Relaxed structures from a DFT study of a free-standing 0.57 nm diameter [111] nanowire of Ta (Im-3m); 4 atoms per repeat

They can include metastable forms, forms that only their symmetry keeps from distorting, and reference structures, such as a clean host or a free molecule. Many lattices were held, and may come from another functional.

A wire (4 Ta atoms), relaxed in PBEsol:
4
Lattice="2.8655 0 0 0 15.7 0 0 -7.85 13.5966" pbc="T F F"
Ta 1.27 2.259 5.641
Ta 2.703 4.426 5.605
Ta 1.17 3.423 7.992
Ta 2.601 5.592 7.956

A wire (4 Ta atoms), relaxed in PBEsol:
4
Lattice="2.8655 0 0 0 15.7 0 0 -7.85 13.5966" pbc="T F F"
Ta 0.144 4.561 5.696
Ta 1.91 2.182 5.792
Ta 1.91 5.668 7.805
Ta 0.811 3.288 7.901

A wire (4 Ta atoms), relaxed in r2SCAN:
4
Lattice="2.8655 0 0 0 15.7 0 0 -7.85 13.5966" pbc="T F F"
Ta 1.224 2.251 5.636
Ta 2.656 4.434 5.591
Ta 1.216 3.416 8.005
Ta 2.648 5.599 7.961

A wire (4 Ta atoms, net moment 1.1 μB), relaxed in r2SCAN:
4
Lattice="2.8655 0 0 0 15.7 0 0 -7.85 13.5966" pbc="T F F"
Ta 1.224 2.25 5.628
Ta 2.656 4.424 5.594
Ta 1.216 3.426 8.002
Ta 2.648 5.6 7.969
